Relaxed structures from a DFT study of an O vacancy holding one H in amorphous Ga-Zn oxide (Ga:Zn = 1:5)

They can include metastable forms and reference structures, such as a clean host or a free molecule. Learned potentials proposed many of the starting structures, and made any amorphous part.

A periodic cell (Ga12HO77Zn60, charge -1), relaxed in HSE06:
150
Lattice="12.4306 0 0 0 12.4306 0 0 0 12.4306" pbc="T T T"
O 6.318 6.379 0.129
O 4.759 3.199 0.274
Ga 4.934 11.398 0.326
Zn 4.957 5.13 0.743
Ga 7.582 7.537 0.745
Zn 5.961 1.774 0.815
O 9.132 6.578 0.835
Zn 0.4 1.545 0.937
Zn 3.234 2.166 0.956
Zn 10.11 3.008 1.089
Zn 0.539 7.202 1.139
O 4.386 0.559 1.195
O 0.842 9.143 1.241
Zn 10.174 12.034 1.268
O 9.85 10.032 1.505
O 11.947 0.089 1.854
O 1.685 2.674 2.001
O 5.82 10.905 2.017
O 3.795 8.021 2.082
O 11.232 4.247 2.211
Zn 11.559 9.439 2.2
Zn 7.879 10.442 2.16
O 8.496 12.26 2.169
Zn 10.316 6.032 2.257
O 7.237 8.501 2.282
Zn 0.74 4.328 2.448
O 1.672 6.04 2.494
O 4.649 5.064 2.587
O 11.584 7.449 2.604
Zn 5.295 9.102 2.639
Zn 2.298 9.254 2.579
O 6.289 1.859 2.773
O 9.056 2.739 2.777
Zn 5.23 0.101 2.951
Ga 3.489 6.454 2.974
H 2.913 10.759 3.034
Ga 8.032 1.254 3.156
Zn 5.467 3.528 3.481
Ga 12.211 12.38 3.659
O 9.073 6.11 3.787
Zn 2.042 2.298 3.924
Zn 8.569 4.238 3.94
Zn 0.446 6.967 3.942
Zn 7.953 7.704 3.932
O 11.908 10.527 3.944
Zn 11.064 2.939 3.988
O 1.425 0.519 4.243
O 1.708 8.34 4.334
O 10.898 1.015 4.397
O 0.573 3.583 4.381
O 3.807 3.058 4.515
O 5.15 9.569 4.478
Zn 3.717 10.788 4.6
O 4.886 0.083 4.845
O 6.876 3.944 4.835
O 3.916 6.542 4.784
O 7.901 0.5 4.872
Zn 10.429 9.78 4.863
O 8.748 9.158 4.97
O 10.108 4.014 5.334
Zn 10.204 5.957 5.385
Zn 3.893 4.718 5.517
Zn 5.167 8.048 5.533
Zn 0.861 9.655 5.468
O 12.193 6.175 5.617
O 6.905 7.196 5.574
Zn 9.668 0.542 5.771
Zn 4.413 1.801 5.83
Ga 6.448 0.053 5.897
Ga 0.636 4.514 5.944
Zn 2.515 7.213 6.029
O 2.395 10.755 5.998
Zn 1.686 0.131 6.138
Zn 6.604 5.428 6.107
Zn 7.679 2.968 6.435
O 2.249 5.193 6.458
O 11.559 9.442 6.451
Zn 8.329 8.164 6.619
O 6.152 1.74 6.816
O 2.905 1.45 6.928
O 12.414 0.102 7.025
O 9.264 2.006 6.98
O 9.827 6.951 7.004
Zn 10.512 3.443 7.194
O 4.941 4.799 7.248
Zn 11.751 7.628 7.163
O 1.484 8.303 7.236
O 6.376 11.28 7.211
O 4.291 8.168 7.257
O 0.107 3.481 7.393
Zn 11.35 11.072 7.374
O 7.857 4.7 7.501
Zn 3.022 9.657 7.465
O 9.53 11.665 7.493
Zn 0.106 1.564 8.204
Zn 3.235 4.856 8.204
Zn 7.976 10.695 8.152
O 7.622 8.783 8.327
Zn 9.377 5.674 8.414
Zn 5.654 8.184 8.546
Zn 9.54 0.934 8.559
Ga 3.274 1.435 8.68
Zn 6.346 4.942 8.708
Zn 6.31 1.838 8.793
Zn 5.326 11.478 8.848
Zn 0.08 4.914 8.936
O 10.559 4.274 8.978
O 12.029 6.932 8.983
Zn 1.5 7.663 9.049
O 3.581 10.662 8.988
O 1.972 5.784 9.237
O 4.796 0.824 9.392
O 1.62 1.077 9.449
O 11.11 1.422 9.546
O 3.187 3.192 9.526
O 8.018 1.312 9.637
O 6.383 6.646 9.567
O 7.087 11.144 9.94
O 6.247 3.484 9.967
Zn 7.978 7.81 9.986
O 9.527 6.635 10.242
Ga 1.651 2.615 10.524
O 4.983 8.744 10.497
Zn 10.938 3.121 10.644
Ga 11.321 7.243 10.648
O 1.873 8.719 10.599
Ga 3.391 9.712 10.557
O 0.44 3.904 10.654
Zn 4.537 3.737 10.851
Ga 7.9 0.006 11.008
Zn 7.777 2.823 10.993
Zn 11.23 0.242 11.118
Zn 5.113 6.883 11.088
Zn 1.815 5.701 11.166
O 11.159 8.936 11.206
Zn 1.953 12.231 11.24
O 0.24 11.493 11.31
Zn 6.334 9.99 11.376
O 3.751 5.519 11.544
O 9.514 11.744 11.626
Zn 9.091 5.52 11.737
O 7.869 8.768 11.742
O 9.287 3.693 11.775
O 0.142 6.46 11.844
Zn 0.509 9.66 11.751
O 3.258 10.966 11.91
O 1.954 1.611 12.017
Zn 9.643 9.747 12.001
O 7.38 1.31 12.171
O 11.219 1.915 12.338

A periodic cell (Ga12HO77Zn60, charge +1), relaxed in r2SCAN:
150
Lattice="12.4306 0 0 0 12.4306 0 0 0 12.4306" pbc="T T T"
O 6.391 6.303 0.111
O 4.691 3.096 0.239
O 10.912 1.3 0.454
Zn 5.022 5.055 0.71
Ga 7.656 7.481 0.722
Zn 5.717 1.482 0.775
O 9.223 6.533 0.774
Zn 0.351 1.486 0.918
Zn 3.093 2.277 0.936
O 5.472 10.412 0.893
Zn 10.032 2.921 1.114
Zn 0.53 7.217 1.121
Ga 3.727 11.084 1.12
Zn 9.88 12.172 1.117
O 0.887 9.147 1.177
O 4.065 0.545 1.491
O 10.031 10.169 1.516
H 0.999 11.534 1.638
O 0.293 12.168 1.839
O 1.558 2.661 2.02
O 3.875 7.912 1.964
O 11.225 4.204 2.145
Zn 10.383 6.033 2.221
Zn 11.68 9.485 2.199
O 7.35 8.469 2.265
Zn 5.409 9.076 2.318
O 8.32 12.062 2.264
Zn 0.756 4.384 2.384
Zn 2.486 9.291 2.43
O 4.601 4.969 2.53
O 1.669 6.068 2.478
O 11.61 7.481 2.629
O 6.163 1.854 2.745
O 8.914 2.66 2.724
Zn 8.429 10.181 2.741
Ga 3.514 6.414 2.911
Ga 7.87 1.172 3.089
Zn 4.718 0.608 3.253
Zn 5.52 3.581 3.479
O 9.11 6.025 3.734
Ga 0.054 12.338 3.697
Zn 11.213 3.057 3.848
Zn 2.073 2.378 3.95
Zn 8.56 4.163 3.883
Zn 0.535 7.055 3.943
Zn 7.978 7.563 3.873
O 11.101 1.086 4.007
O 12.021 10.547 3.976
O 1.84 8.445 4.226
O 5.244 9.639 4.168
O 1.651 0.546 4.31
O 0.646 3.681 4.375
O 3.872 3.02 4.537
O 8.77 9.288 4.619
O 3.993 6.542 4.724
O 7.987 0.596 4.893
O 6.886 3.983 4.852
Zn 10.51 9.773 4.885
Zn 3.974 10.784 4.864
O 4.97 0.114 5.029
O 10.134 3.943 5.255
Zn 10.243 5.919 5.326
Zn 5.202 8.127 5.304
Zn 9.858 0.989 5.4
Zn 0.928 9.677 5.424
Zn 3.928 4.722 5.504
O 6.929 7.257 5.51
O 12.206 6.225 5.596
Ga 6.604 0.141 6.019
Zn 4.482 1.908 5.993
Ga 0.684 4.58 5.964
Zn 2.633 7.26 5.985
O 2.461 10.81 5.977
Zn 6.579 5.489 6.103
Zn 1.708 0.172 6.227
O 11.607 9.496 6.441
Zn 7.757 3.036 6.463
O 2.304 5.263 6.452
Zn 8.286 8.261 6.542
O 12.306 0.157 6.898
O 6.239 1.827 6.88
O 9.787 7.048 6.856
O 2.897 1.531 6.953
O 9.351 1.944 6.955
Zn 10.558 3.465 7.123
Zn 11.722 7.661 7.107
O 4.37 8.285 7.073
O 1.528 8.32 7.158
O 4.939 4.813 7.264
O 6.443 11.368 7.341
O 0.139 3.508 7.388
Zn 11.268 11.104 7.426
O 7.845 4.762 7.476
Zn 3.013 9.662 7.463
O 9.583 11.43 8.133
Zn 0.016 1.566 8.179
Zn 3.234 4.922 8.223
Zn 9.339 5.803 8.32
O 7.579 8.748 8.296
Zn 7.903 10.643 8.439
Zn 5.612 8.175 8.489
Zn 9.477 0.863 8.561
Ga 3.225 1.525 8.714
Zn 6.35 4.949 8.73
Zn 6.283 1.886 8.848
O 10.504 4.373 8.819
Zn 0.075 4.963 8.947
O 11.99 6.981 8.934
Zn 5.236 11.519 8.907
Zn 1.453 7.699 8.969
O 3.502 10.678 8.974
O 1.942 5.817 9.261
O 4.745 0.89 9.41
O 1.541 1.125 9.413
O 6.328 6.676 9.545
O 11.047 1.433 9.597
O 3.091 3.261 9.557
O 7.971 1.311 9.677
O 6.234 3.524 10.027
Zn 7.937 7.803 9.997
O 9.497 6.609 10.213
O 6.784 11.112 10.196
Zn 10.739 3.194 10.382
Ga 1.518 2.698 10.509
O 4.937 8.769 10.531
Ga 3.339 9.716 10.546
O 0.17 3.837 10.6
Ga 11.292 7.242 10.631
O 1.873 8.617 10.617
Zn 4.478 3.749 10.85
Zn 11.104 0.119 11.05
Zn 1.837 12.3 11.029
Ga 7.791 12.423 11.017
Zn 7.686 2.79 11.107
Zn 5.147 6.917 11.125
Zn 1.96 6.086 11.191
O 11.114 8.914 11.239
O 0.177 11.458 11.231
O 3.789 5.564 11.56
Zn 6.189 9.895 11.646
O 9.383 11.669 11.566
O 9.344 3.58 11.744
Zn 9.133 5.438 11.696
Zn 0.461 9.636 11.707
O 3.179 11.116 11.744
O 0.165 6.481 11.813
O 7.857 8.745 11.75
O 1.815 1.657 11.991
Zn 9.601 9.72 12.044
O 7.281 1.249 12.253

A periodic cell (Ga12HO77Zn60, charge +1), relaxed in HSE06:
150
Lattice="12.4306 0 0 0 12.4306 0 0 0 12.4306" pbc="T T T"
O 6.393 6.306 0.118
O 4.683 3.106 0.239
O 10.92 1.287 0.472
Zn 5.006 5.068 0.713
Ga 7.654 7.482 0.725
Zn 5.721 1.507 0.766
O 9.209 6.525 0.777
Zn 0.36 1.471 0.934
Zn 3.093 2.257 0.928
O 5.469 10.407 0.889
Zn 10.036 2.917 1.108
Zn 0.517 7.219 1.116
Ga 3.734 11.088 1.114
Zn 9.852 12.17 1.112
O 0.88 9.141 1.165
O 4.08 0.545 1.478
O 10.031 10.174 1.516
H 1.099 11.578 1.717
O 0.341 12.161 1.865
O 1.569 2.661 2.023
O 3.866 7.905 1.965
O 11.224 4.202 2.143
Zn 10.376 6.037 2.22
Zn 11.69 9.502 2.197
O 7.345 8.465 2.262
Zn 5.399 9.073 2.316
O 8.307 12.065 2.273
Zn 0.756 4.376 2.38
Zn 2.472 9.276 2.425
O 4.598 4.98 2.533
O 1.665 6.063 2.474
O 11.603 7.484 2.618
O 6.17 1.865 2.735
O 8.912 2.659 2.719
Zn 8.43 10.178 2.742
Ga 3.504 6.416 2.914
Ga 7.869 1.179 3.085
Zn 4.75 0.605 3.234
Zn 5.513 3.587 3.481
O 9.11 6.029 3.733
Ga 0.049 12.34 3.713
Zn 11.217 3.063 3.85
Zn 8.563 4.167 3.877
Zn 0.524 7.048 3.928
Zn 7.98 7.571 3.874
O 11.103 1.089 4.02
Zn 2.066 2.381 3.954
O 12.013 10.554 3.984
O 1.822 8.434 4.235
O 5.231 9.626 4.167
O 1.634 0.557 4.331
O 0.646 3.689 4.374
O 3.872 3.026 4.542
O 8.777 9.294 4.614
O 3.981 6.541 4.721
O 6.89 3.987 4.844
Zn 3.973 10.79 4.847
O 7.973 0.602 4.887
Zn 10.515 9.771 4.905
O 4.979 0.112 5.015
O 10.131 3.942 5.253
Zn 10.237 5.915 5.325
Zn 5.199 8.118 5.308
Zn 9.835 0.996 5.39
Zn 0.931 9.674 5.438
Zn 3.914 4.729 5.51
O 6.929 7.256 5.507
O 12.2 6.222 5.592
Ga 6.598 0.148 6.019
Zn 4.476 1.894 5.982
Ga 0.675 4.582 5.961
Zn 2.622 7.263 5.981
O 2.468 10.805 5.973
Zn 6.586 5.486 6.099
Zn 1.715 0.164 6.24
O 2.289 5.265 6.45
Zn 7.749 3.039 6.461
Zn 8.277 8.25 6.547
O 11.606 9.493 6.455
O 12.324 0.133 6.933
O 6.235 1.827 6.876
O 9.78 7.041 6.854
O 2.907 1.525 6.964
O 9.348 1.946 6.951
Zn 10.56 3.458 7.12
Zn 11.71 7.654 7.106
O 4.378 8.284 7.077
O 1.534 8.333 7.163
O 4.934 4.824 7.26
O 6.446 11.385 7.343
O 0.134 3.507 7.378
O 7.842 4.762 7.476
Zn 3.027 9.664 7.456
Zn 11.29 11.085 7.477
O 9.587 11.426 8.136
Zn 0.021 1.555 8.192
Zn 3.219 4.915 8.214
Zn 9.341 5.799 8.322
O 7.584 8.755 8.299
Zn 7.9 10.65 8.437
Zn 5.616 8.181 8.499
Zn 9.478 0.86 8.553
Ga 3.227 1.535 8.719
Zn 6.344 4.952 8.723
Zn 6.282 1.884 8.847
O 10.507 4.374 8.81
Zn 0.075 4.959 8.95
O 11.982 6.981 8.931
Zn 5.237 11.526 8.915
Zn 1.44 7.697 8.961
O 3.515 10.662 8.977
O 1.937 5.82 9.255
O 4.742 0.897 9.408
O 1.553 1.133 9.418
O 6.336 6.676 9.543
O 11.041 1.432 9.597
O 3.09 3.262 9.564
O 7.97 1.303 9.67
O 6.237 3.526 10.02
Zn 7.941 7.804 9.999
O 9.501 6.608 10.215
O 6.784 11.116 10.202
Zn 10.744 3.197 10.371
Ga 1.522 2.695 10.513
O 4.935 8.766 10.535
Ga 3.34 9.71 10.546
O 0.176 3.828 10.596
Ga 11.293 7.244 10.626
O 1.88 8.61 10.609
Zn 4.485 3.754 10.85
Zn 1.833 12.296 11.031
Ga 7.791 12.425 11.011
Zn 11.102 0.12 11.056
Zn 7.692 2.781 11.094
Zn 5.163 6.914 11.126
Zn 1.967 6.109 11.176
O 11.111 8.914 11.227
O 0.173 11.451 11.189
O 3.795 5.569 11.553
Zn 6.192 9.89 11.644
O 9.377 11.673 11.567
O 9.345 3.581 11.735
Zn 9.13 5.439 11.698
Zn 0.462 9.637 11.696
O 3.171 11.104 11.743
O 0.162 6.484 11.804
O 7.861 8.741 11.755
O 1.807 1.654 11.99
Zn 9.607 9.721 12.047
O 7.277 1.247 12.239

A periodic cell (Ga12HO77Zn60, charge +1), relaxed in r2SCAN:
150
Lattice="12.4306 0 0 0 12.4306 0 0 0 12.4306" pbc="T T T"
O 6.366 6.297 0.098
O 4.736 3.026 0.231
Zn 5.049 4.976 0.68
Ga 7.629 7.479 0.734
Zn 5.735 1.418 0.827
O 9.214 6.575 0.787
Zn 0.346 1.538 0.883
Zn 3.128 2.244 0.943
O 0.703 9.197 0.879
O 5.468 10.43 0.923
Zn 10.059 2.986 1.096
Zn 0.607 7.183 1.069
H 1.524 9.67 1.105
Ga 3.7 11.054 1.186
Zn 10.155 11.997 1.254
O 9.99 9.958 1.502
O 4.072 0.506 1.565
O 12.018 12.379 1.716
O 1.589 2.668 1.993
O 3.926 7.87 1.979
O 11.241 4.255 2.201
Zn 10.41 6.081 2.207
Zn 11.68 9.47 2.231
O 7.343 8.45 2.302
Zn 5.475 9.029 2.262
O 8.501 12.051 2.301
Zn 0.765 4.375 2.392
O 1.712 6.063 2.438
O 4.651 4.905 2.513
O 11.721 7.487 2.564
O 8.979 2.678 2.714
O 6.252 1.801 2.781
Zn 8.469 10.162 2.752
Ga 3.564 6.343 2.878
Zn 2.955 9.343 2.957
Ga 7.994 1.156 3.107
Zn 4.773 0.614 3.302
Zn 5.581 3.537 3.481
Ga 12.347 12.376 3.52
O 9.169 6.048 3.752
Zn 2.072 2.323 3.913
Zn 11.208 3.078 3.892
Zn 8.619 4.175 3.89
Zn 0.588 7.033 3.923
Zn 8.023 7.56 3.907
O 12.009 10.544 3.925
O 4.817 9.551 4.096
O 1.562 0.486 4.164
O 11.09 1.149 4.152
O 1.86 8.432 4.329
O 0.684 3.667 4.367
O 3.899 2.954 4.505
O 8.764 9.303 4.626
O 3.982 6.494 4.704
O 6.929 4.01 4.843
O 8.065 0.596 4.925
Zn 10.499 9.811 4.903
O 5.058 0.104 5.071
Zn 4.028 10.896 5.138
O 10.143 3.959 5.333
Zn 5.148 8.086 5.29
Zn 10.271 5.922 5.369
Zn 0.905 9.732 5.418
Zn 3.92 4.673 5.467
O 6.901 7.292 5.508
Zn 9.921 0.991 5.566
O 12.239 6.234 5.572
Ga 0.689 4.575 5.949
Zn 4.509 1.913 6.017
Zn 2.624 7.236 6.02
Zn 1.583 0.215 6.104
Ga 6.698 0.186 6.068
Zn 6.568 5.505 6.098
O 2.399 10.851 6.067
O 2.321 5.235 6.437
O 11.608 9.535 6.442
Zn 7.773 3.091 6.471
Zn 8.272 8.21 6.604
O 12.222 0.192 6.861
O 2.881 1.476 6.881
O 6.263 1.857 6.895
O 9.814 7.06 6.888
O 9.301 1.984 7.043
Zn 11.773 7.688 7.114
O 4.321 8.315 7.057
Zn 10.543 3.467 7.239
O 4.963 4.792 7.218
O 1.489 8.288 7.194
O 6.495 11.372 7.347
O 0.133 3.523 7.378
O 7.859 4.818 7.485
Zn 2.91 9.651 7.541
Zn 11.264 11.113 7.482
Zn 0.026 1.568 8.163
Zn 3.262 4.873 8.197
O 9.588 11.453 8.196
O 7.515 8.745 8.316
Zn 9.393 5.771 8.355
Zn 5.539 8.167 8.495
Zn 7.931 10.623 8.478
Zn 9.49 0.894 8.636
Ga 3.23 1.461 8.645
Zn 6.353 4.948 8.731
Zn 6.316 1.868 8.872
Zn 0.078 4.93 8.917
O 11.981 6.93 8.925
Zn 5.302 11.504 8.925
O 10.547 4.349 8.966
Zn 1.462 7.625 9.016
O 3.571 10.672 8.987
O 1.976 5.782 9.226
O 4.758 0.868 9.361
O 1.556 1.107 9.376
O 11.081 1.533 9.538
O 3.145 3.21 9.489
O 6.226 6.669 9.553
O 7.972 1.277 9.744
O 6.245 3.514 10.014
Zn 7.849 7.789 10.013
O 9.421 6.619 10.198
O 6.838 11.104 10.253
Ga 1.595 2.64 10.489
O 1.784 8.773 10.492
Zn 10.879 3.18 10.645
Ga 11.229 7.204 10.595
O 4.88 8.742 10.597
Ga 3.319 9.739 10.564
O 0.406 3.951 10.669
Zn 4.49 3.678 10.835
O 10.971 8.92 11.043
O 0.112 11.526 10.997
Zn 11.105 0.287 11.073
Zn 7.673 2.779 11.144
Zn 5.027 6.862 11.139
Zn 1.816 12.274 11.063
Ga 7.851 12.407 11.109
Zn 1.781 5.644 11.162
Zn 0.273 9.697 11.349
O 3.72 5.446 11.578
Zn 9.011 5.49 11.697
Zn 6.153 9.888 11.66
O 9.468 11.728 11.713
O 9.232 3.668 11.791
O 0.116 6.5 11.784
O 7.806 8.74 11.765
O 3.128 11.084 11.821
O 1.901 1.61 11.974
Zn 9.557 9.714 12.025
O 7.293 1.236 12.305
O 11.154 1.908 12.335

A periodic cell (Ga12HO77Zn60, charge +1), relaxed in HSE06:
150
Lattice="12.4306 0 0 0 12.4306 0 0 0 12.4306" pbc="T T T"
O 6.378 6.291 0.1
O 4.722 3.028 0.236
Zn 5.034 4.984 0.683
Ga 7.627 7.481 0.739
Zn 5.734 1.435 0.817
O 9.203 6.57 0.794
Zn 0.34 1.534 0.889
Zn 3.122 2.211 0.94
O 0.709 9.213 0.876
O 5.461 10.423 0.918
Zn 10.059 3.005 1.089
Zn 0.613 7.202 1.065
H 1.526 9.688 1.094
Ga 3.697 11.045 1.177
Zn 10.146 11.996 1.256
O 9.993 9.964 1.502
O 4.077 0.494 1.556
O 12.007 12.386 1.735
O 1.591 2.667 1.992
O 3.922 7.862 1.982
O 11.24 4.26 2.203
Zn 10.409 6.093 2.208
Zn 11.687 9.484 2.229
O 7.335 8.447 2.298
Zn 5.468 9.03 2.262
O 8.497 12.058 2.305
Zn 0.765 4.371 2.389
O 1.713 6.06 2.434
O 4.659 4.919 2.517
O 11.726 7.496 2.553
O 8.973 2.681 2.708
O 6.251 1.805 2.769
Zn 8.472 10.164 2.751
Ga 3.56 6.343 2.882
Zn 2.949 9.324 2.966
Ga 7.989 1.164 3.095
Zn 4.802 0.596 3.283
Zn 5.576 3.538 3.483
Ga 12.342 12.378 3.533
O 9.171 6.057 3.753
Zn 2.065 2.326 3.912
Zn 11.217 3.085 3.9
Zn 8.625 4.183 3.886
Zn 0.583 7.029 3.911
Zn 8.027 7.575 3.909
O 12.005 10.547 3.932
O 4.816 9.539 4.099
O 1.552 0.491 4.172
O 11.099 1.156 4.173
O 1.849 8.422 4.343
O 0.688 3.679 4.368
O 3.899 2.964 4.509
O 8.774 9.315 4.608
O 3.974 6.493 4.704
O 6.934 4.012 4.836
O 8.044 0.599 4.911
Zn 10.505 9.81 4.924
O 5.064 0.102 5.06
Zn 4.049 10.89 5.143
O 10.142 3.963 5.331
Zn 5.145 8.074 5.296
Zn 10.271 5.921 5.367
Zn 0.907 9.729 5.432
Zn 9.883 0.997 5.542
Zn 3.908 4.68 5.476
O 6.904 7.291 5.508
O 12.238 6.232 5.568
Ga 0.683 4.579 5.949
Zn 4.507 1.902 6.004
Zn 2.616 7.239 6.026
Zn 1.602 0.205 6.109
Ga 6.692 0.193 6.068
Zn 6.575 5.501 6.094
O 2.415 10.841 6.061
O 2.309 5.238 6.44
Zn 7.766 3.097 6.473
O 11.609 9.532 6.456
Zn 8.262 8.186 6.622
O 12.261 0.164 6.895
O 2.894 1.474 6.891
O 6.262 1.856 6.892
O 9.813 7.053 6.889
O 9.299 1.989 7.032
Zn 11.769 7.684 7.118
O 4.326 8.314 7.062
Zn 10.546 3.461 7.236
O 4.958 4.803 7.218
O 1.49 8.294 7.207
O 6.488 11.383 7.343
O 0.131 3.525 7.37
O 7.857 4.821 7.487
Zn 2.915 9.651 7.54
Zn 11.289 11.102 7.522
Zn 0.033 1.559 8.171
Zn 3.247 4.862 8.193
O 9.584 11.456 8.162
O 7.519 8.753 8.323
Zn 9.398 5.769 8.364
Zn 5.54 8.176 8.508
Zn 7.926 10.635 8.471
Zn 9.489 0.893 8.62
Ga 3.232 1.472 8.649
Zn 6.348 4.95 8.726
Zn 6.316 1.866 8.873
Zn 0.075 4.924 8.921
O 11.972 6.927 8.929
Zn 5.302 11.512 8.933
O 10.55 4.347 8.959
Zn 1.448 7.618 9.02
O 3.584 10.657 8.991
O 1.97 5.78 9.226
O 4.755 0.874 9.359
O 1.567 1.115 9.38
O 11.074 1.532 9.531
O 3.145 3.209 9.499
O 6.233 6.67 9.552
O 7.975 1.268 9.736
O 6.249 3.514 10.009
Zn 7.853 7.79 10.017
O 9.425 6.617 10.206
O 6.841 11.107 10.256
Ga 1.599 2.636 10.495
O 1.786 8.775 10.484
Zn 10.88 3.175 10.642
Ga 11.23 7.204 10.598
O 4.878 8.738 10.6
Ga 3.32 9.732 10.564
O 0.413 3.943 10.669
Zn 4.499 3.673 10.84
O 10.973 8.917 11.04
O 0.11 11.527 10.976
Zn 11.107 0.291 11.071
Zn 7.682 2.768 11.131
Zn 5.044 6.858 11.142
Zn 1.814 12.27 11.059
Ga 7.856 12.407 11.103
Zn 1.782 5.64 11.154
Zn 0.275 9.7 11.339
O 3.728 5.446 11.574
Zn 8.994 5.494 11.704
Zn 6.155 9.884 11.656
O 9.468 11.732 11.709
O 9.23 3.673 11.781
O 0.117 6.504 11.785
O 7.81 8.737 11.771
O 3.12 11.073 11.817
O 1.891 1.604 11.974
Zn 9.564 9.715 12.026
O 7.283 1.23 12.287
O 11.153 1.908 12.339

A periodic cell (Ga12HO77Zn60, charge +1), relaxed in r2SCAN:
150
Lattice="12.4306 0 0 0 12.4306 0 0 0 12.4306" pbc="T T T"
O 6.281 6.382 0.053
O 4.775 3.08 0.235
Ga 4.238 11.523 0.515
Zn 5.02 5.06 0.676
Ga 7.57 7.496 0.734
O 5.438 10.236 0.691
O 9.09 6.502 0.848
Zn 0.41 1.52 0.85
Zn 5.967 1.763 1.001
Zn 3.204 2.26 0.963
Zn 10.106 3.028 1.081
Zn 0.592 7.239 1.108
O 1.044 9.179 1.329
Zn 10.236 12.018 1.251
O 4.312 0.51 1.586
O 9.937 9.995 1.633
O 12.096 12.368 1.694
O 3.85 7.749 1.884
O 1.647 2.645 1.984
O 11.254 4.298 2.18
Zn 10.353 6.088 2.224
Zn 5.298 9.02 2.238
Zn 11.706 9.476 2.204
O 7.206 8.495 2.265
O 8.642 12.236 2.27
Zn 0.762 4.33 2.383
O 4.655 4.843 2.504
O 1.675 6.021 2.49
O 11.648 7.474 2.573
O 9.038 2.827 2.739
Zn 2.472 8.877 2.719
Zn 8.272 10.361 2.76
O 6.396 1.786 2.906
Ga 3.532 6.242 2.879
H 6.493 11.024 3.066
Zn 5.613 12.382 3.112
Ga 8.216 1.257 3.233
Ga 12.31 12.417 3.506
Zn 5.53 3.465 3.557
O 9.121 6.143 3.793
Zn 2.09 2.325 3.924
Zn 11.133 3.126 3.88
Zn 8.55 4.288 3.906
Zn 7.957 7.654 3.856
O 4.283 9.567 3.867
O 11.97 10.595 3.937
Zn 0.423 6.904 3.953
O 11.02 1.181 4.094
O 1.521 0.5 4.169
O 0.644 3.64 4.375
O 1.664 8.306 4.408
O 3.846 3.039 4.555
O 3.93 6.507 4.681
O 8.686 9.362 4.673
Zn 10.438 9.862 4.821
O 6.885 4.072 4.867
O 5.097 0.069 5.024
O 8.186 0.601 5.005
Zn 3.837 11.042 4.967
Zn 4.988 8.187 5.131
O 10.087 4.003 5.342
Zn 10.192 5.964 5.426
O 6.775 7.418 5.443
Zn 0.812 9.741 5.379
Zn 3.923 4.714 5.532
Zn 10.119 0.98 5.716
O 12.169 6.187 5.653
Zn 4.472 1.791 5.873
Ga 6.726 0.197 6.048
Ga 0.667 4.545 5.96
Zn 2.516 7.231 6.003
O 2.273 10.884 6.017
Zn 1.458 0.246 6.104
Zn 6.565 5.618 6.08
O 11.529 9.544 6.413
Zn 7.766 3.114 6.454
O 2.28 5.25 6.456
Zn 8.239 8.326 6.504
O 12.029 0.276 6.803
O 2.852 1.431 6.832
O 6.237 1.869 6.845
O 9.762 7.137 6.916
O 4.3 8.368 6.959
O 9.313 2.031 7.082
Zn 11.742 7.722 7.145
Zn 10.5 3.553 7.247
O 4.95 4.925 7.249
O 1.447 8.306 7.248
O 6.546 11.398 7.347
O 0.104 3.526 7.405
O 7.875 4.875 7.444
Zn 2.889 9.672 7.426
Zn 11.197 11.088 7.457
Zn 12.409 1.627 8.154
Zn 3.248 4.956 8.218
Zn 5.561 8.135 8.348
O 7.515 8.764 8.279
Zn 9.403 5.842 8.376
O 9.624 11.447 8.351
Zn 7.943 10.636 8.486
Zn 9.5 0.916 8.648
Ga 3.228 1.493 8.585
Zn 6.373 4.945 8.694
Zn 6.31 1.857 8.821
Zn 5.278 11.519 8.834
Zn 0.063 4.987 8.945
O 3.533 10.701 8.881
O 10.544 4.402 8.987
O 11.959 7.018 8.988
Zn 1.428 7.703 9.082
O 1.94 5.834 9.245
O 4.736 0.874 9.327
O 1.539 1.149 9.33
O 3.164 3.231 9.455
O 6.255 6.685 9.492
O 11.095 1.507 9.582
O 7.959 1.272 9.719
Zn 7.88 7.774 9.948
O 6.266 3.51 9.971
O 9.489 6.695 10.241
O 6.812 11.136 10.224
O 4.855 8.726 10.439
Ga 3.31 9.732 10.426
Ga 1.641 2.675 10.48
O 1.789 8.789 10.611
Zn 10.917 3.171 10.657
O 0.414 3.945 10.662
Ga 11.299 7.282 10.694
Zn 4.529 3.675 10.811
Zn 1.724 12.329 10.921
Zn 5.005 6.857 11.034
Zn 11.109 0.236 11.089
Zn 7.724 2.79 11.074
Ga 7.856 12.41 11.097
Zn 1.8 5.666 11.186
O 0.118 11.459 11.185
Zn 6.238 9.73 11.436
O 3.731 5.431 11.529
O 11.161 8.892 11.464
O 3.149 11.193 11.597
Zn 9.076 5.514 11.687
O 7.879 8.71 11.732
O 9.457 11.707 11.715
O 9.264 3.682 11.767
O 0.159 6.467 11.847
Zn 0.49 9.708 11.841
O 1.996 1.617 11.946
Zn 9.589 9.714 12.131
O 7.277 1.266 12.248
O 11.187 1.9 12.354
